Relaxed surfaces of BaTi2O5 (Cmcm)

Miller indices refer to the conventional cell with roughly a = 4.0 Å, b = 9.9 Å, c = 10.4 Å. A slab's termination, or an adsorbate's site, needn't be the most stable one. Unless it was free, the lattice is the bulk crystal's, which may come from another functional.

A (001) slab (8 Ba, 40 O and 16 Ti atoms), relaxed in r2SCAN with the first 36 atoms held:
64
Lattice="5.378 0 0 2.3777 7.4526 0 0 0 36.3172" pbc="T T F"
O 0.838 2.502 13.029
Ba 3.328 3.505 13.029
O 4.716 6.229 13.029
Ba 7.206 7.231 13.029
O 4.203 1.692 14.54
O 2.703 5.418 14.54
Ti 5.946 2.394 15.022
Ti 4.446 6.12 15.022
O 1.622 0.653 15.234
O 5.5 4.379 15.234
O 2.256 3.073 15.954
O 6.133 6.799 15.954
Ti 3.309 1.332 16.166
Ti 1.809 5.059 16.166
O 5.053 2.034 16.648
O 3.553 5.761 16.648
Ba 0.55 0.221 18.159
O 3.04 1.224 18.159
Ba 4.428 3.948 18.159
O 6.918 4.95 18.159
O 5.053 2.034 19.669
O 3.553 5.761 19.669
Ti 3.309 1.332 20.151
Ti 1.809 5.059 20.151
O 2.256 3.073 20.363
O 6.133 6.799 20.363
O 1.622 0.653 21.083
O 5.5 4.379 21.083
Ti 5.946 2.394 21.296
Ti 4.446 6.12 21.296
O 4.203 1.692 21.777
O 2.703 5.418 21.777
O 0.838 2.502 23.288
Ba 3.328 3.505 23.288
O 4.716 6.229 23.288
Ba 7.206 7.231 23.288
Ba 0.19 0.143 7.781
O 2.696 0.768 8.175
O 1.933 5.226 8.258
O 4.866 1.97 9.28
Ti 3.099 1.365 9.774
Ti 1.568 4.86 9.889
O 2.054 2.958 10.096
O 6.039 6.69 10.264
O 1.446 0.528 10.851
Ti 5.701 2.347 10.942
O 5.331 4.263 10.882
O 2.88 5.415 11.065
Ti 4.512 6.246 11.196
O 4.108 1.642 11.543
O 2.608 5.368 24.774
Ti 6.012 2.52 25.122
O 4.38 1.689 25.252
O 1.454 0.536 25.435
Ti 4.2 6.073 25.375
O 5.323 4.254 25.466
O 2.161 2.964 26.053
O 5.932 6.684 26.221
Ti 3.069 1.133 26.429
Ti 6.977 5.092 26.543
O 3.365 5.696 27.037
O 3.433 1.499 28.06
O 6.573 4.494 28.142
Ba 4.068 3.869 28.536

A (001) slab (4 Ba, 20 O and 8 Ti atoms), relaxed in r2SCAN with the first 16 atoms held:
32
Lattice="4.0169 0 0 2.0085 4.9889 0 0 0 34.8066" pbc="T T F"
O 2.008 0.458 13.029
Ti 4.017 3.568 13.511
O 2.008 3.24 13.723
O 4.017 1.749 14.443
Ti 2.008 1.421 14.656
O 4.017 4.531 15.138
O 2.008 1.712 16.648
Ba 2.008 4.396 16.648
O 4.017 4.531 18.159
Ti 2.008 1.421 18.64
O 4.017 1.749 18.853
O 2.008 3.24 19.573
Ti 4.017 3.568 19.785
O 2.008 0.458 20.267
Ba 4.017 0.593 21.777
O 4.017 3.277 21.777
O 4.017 4.741 7.842
Ti 2.008 1.394 8.584
O 4.017 1.854 8.615
O 2.008 3.358 9.36
Ti 4.017 3.627 9.418
O 2.008 0.545 10.101
O 4.017 3.299 11.518
Ba 4.017 0.573 11.589
O 2.008 0.425 23.3
Ti 4.017 3.618 23.749
O 2.008 3.326 23.972
O 4.017 1.767 24.62
Ti 2.008 1.563 24.901
O 4.017 4.539 25.496
O 2.008 1.884 26.68
Ba 2.008 4.628 26.842

A (131) slab (10 Ba, 50 O and 20 Ti atoms), relaxed in r2SCAN with the first 26 atoms held:
80
Lattice="7.8227 0 0 3.094 10.5736 0 0 0 28.4012" pbc="T T F"
O 8.202 9.338 12.313
O 9.002 5.594 12.373
Ti 8.817 7.581 12.639
O 2.154 2.471 12.806
O 4.524 3.912 12.871
O 5.108 1.696 13.045
O 7.479 3.137 13.109
Ti 3.91 8.601 13.277
O 0.631 0.015 13.543
O 4.524 6.843 13.603
Ba 6.741 10.469 14.022
Ti 0.816 1.893 14.242
Ti 5.723 3.094 14.159
O 7.479 7.415 14.178
O 9.977 8.146 14.224
Ba 2.891 5.093 14.379
O 5.108 8.718 14.798
O 5.908 4.973 14.858
Ti 5.723 6.96 15.124
O 6.883 1.85 15.292
O 1.43 3.292 15.356
O 2.014 1.075 15.53
O 4.385 2.517 15.595
Ti 8.639 7.98 15.763
O 8.453 9.968 16.028
O 9.253 6.223 16.088
O 9.412 9.104 7.144
O 2.528 5.195 8.132
O 6.906 1.577 8.25
Ti 9.647 10.256 8.364
O 5.342 4.22 8.51
Ba 8.409 6.877 8.551
Ba 2.092 1.048 8.967
Ti 3.754 4.859 9.256
Ti 6.605 3.104 9.357
O 5.775 8.883 9.392
O 3.295 9.706 9.412
O 8.295 9.883 9.529
O 4.22 6.514 10.008
O 7.687 4.542 10.112
Ti 4.241 8.334 10.299
O 8.314 2.257 10.476
O 2.833 3.699 10.548
O 5.425 2.636 10.585
Ti 7.046 9.307 10.793
O 7.729 7.489 10.941
O 3.48 0.655 11.127
Ti 8.861 3.708 11.466
Ba 6.834 0.499 11.61
O 2.756 8.212 11.736
Ti 3.882 2.444 11.84
O 5.257 8.784 11.838
Ba 6.148 5.679 11.965
Ba 3.484 9.882 16.436
Ti 2.656 2.543 16.561
O 4.375 6.778 16.563
O 6.877 7.349 16.665
Ba 7.527 4.489 16.791
Ti 5.501 1.28 16.936
O 3.059 4.333 17.274
O 9.726 8.072 17.46
Ti 2.587 6.255 17.608
O 1.114 2.352 17.817
O 3.705 1.289 17.853
O 6.047 2.73 17.925
Ti 5.391 7.227 18.102
O 6.675 0.445 18.289
O 5.413 9.047 18.394
O 9.16 5.678 18.872
Ti 7.756 1.883 19.044
O 6.338 5.855 18.99
O 3.858 6.678 19.009
Ti 2.785 0.129 19.145
Ba 4.446 3.939 19.434
O 1.196 0.768 19.891
Ba 9.046 8.684 19.85
Ti 7.808 5.305 20.037
O 7.455 3.411 20.151
O 7.104 10.367 20.269
O 8.043 6.457 21.257

A (010) slab (6 Ba, 30 O and 12 Ti atoms), relaxed in r2SCAN with the first 20 atoms held:
48
Lattice="4.0169 0 0 0 10.2586 0 0 0 29.8506" pbc="T T F"
O 2.008 1.054 11.973
O 2.008 4.075 11.973
O 2.008 6.183 12.889
O 2.008 9.204 12.889
Ba 0 7.694 13.023
Ti 2.008 0.572 13.852
Ti 2.008 4.557 13.852
O 2.008 2.565 14.142
O 0 0.36 14.18
O 0 4.769 14.18
O 2.008 5.489 15.671
O 0 7.694 15.708
O 2.008 9.899 15.671
Ti 0 5.702 15.998
Ti 0 9.686 15.998
Ba 2.008 2.565 16.827
O 0 1.054 16.962
O 0 4.075 16.962
O 0 6.183 17.878
O 0 9.204 17.878
O 0 5.779 7.697
O 0 9.609 7.697
Ba 2.008 7.694 7.95
Ti 0 0.58 8.927
O 0 2.565 8.902
Ti 0 4.55 8.927
O 2.008 0.339 9.282
O 2.008 4.79 9.282
O 2.008 7.694 10.614
O 0 5.499 10.676
O 0 9.889 10.676
Ti 2.008 5.703 10.996
Ti 2.008 9.685 10.996
Ba 0 2.565 11.775
Ba 2.008 7.694 18.075
Ti 0 0.574 18.855
Ti 0 4.556 18.855
O 2.008 0.369 19.175
O 0 2.565 19.236
O 2.008 4.76 19.175
O 0 5.468 20.569
O 0 9.92 20.569
Ti 2.008 5.709 20.924
O 2.008 7.694 20.948
Ti 2.008 9.679 20.924
Ba 0 2.565 21.9
O 2.008 0.649 22.153
O 2.008 4.48 22.153

A (111) slab (8 Ba, 40 O and 16 Ti atoms), relaxed in r2SCAN with the first 26 atoms held:
64
Lattice="5.378 0 0 1.5002 10.9144 0 0 0 30.3331" pbc="T T F"
O 2.703 3.962 12.616
O 5.5 7.809 12.908
Ti 4.446 3.269 13.111
O 0.755 2.161 13.431
Ba 4.428 10.705 13.5
O 2.703 6.802 13.647
O 4.716 5.105 13.893
Ti 1.809 8.453 13.864
O 1.54 10.363 14.443
Ti 4.446 7.015 14.472
O 3.553 8.666 14.689
Ba 1.828 4.763 14.836
O 4 2.392 14.905
Ti 0.309 1.284 15.225
O 6.133 7.659 15.428
O 2.053 0.591 15.72
O 1.203 2.69 16.118
O 4 6.536 16.41
Ti 2.946 1.997 16.614
O 4.633 0.889 16.934
Ba 2.927 9.433 17.003
O 1.203 5.529 17.15
O 3.215 3.833 17.396
Ti 5.687 7.181 17.367
O 5.418 9.09 17.945
Ti 2.946 5.743 17.974
O 3.329 2.261 7.734
O 1.461 4.855 8.077
Ti 2.934 3.785 8.371
O 4.34 4.711 9.115
O 1.653 9.315 9.582
Ba 4.48 1.038 9.719
Ti 0.663 4.789 9.718
O 4.235 8.204 9.927
O 2.093 3.396 10.024
O 0.89 6.414 10.495
Ti 3.185 9.703 10.597
O 1.467 0.683 10.842
Ti 5.865 8.445 10.751
O 5.071 10.045 11.181
Ba 3.47 6.104 11.315
O 5.463 3.676 11.477
Ti 1.804 2.55 11.789
O 2.381 8.94 12.029
O 3.551 1.849 12.095
O 2.508 1.158 18.306
Ba 5.702 3.426 18.328
O 2.004 7.323 18.431
Ti 4.107 0.087 18.76
O 4.668 6.223 18.924
O 1.975 10.149 19.261
O 5.024 1.464 19.742
O 2.646 4.95 19.776
Ti 1.335 0.463 20.303
O 4.643 10.647 20.369
Ti 4.192 5.811 20.817
Ba 1.205 8.312 20.798
O 1.699 2.425 21.123
Ti 1.917 4.203 21.277
O 3.789 7.35 21.383
O 5.888 5.367 21.467
O 2.197 10.813 21.84
Ba 4.14 1.565 22.055
O 3.409 4.491 22.18
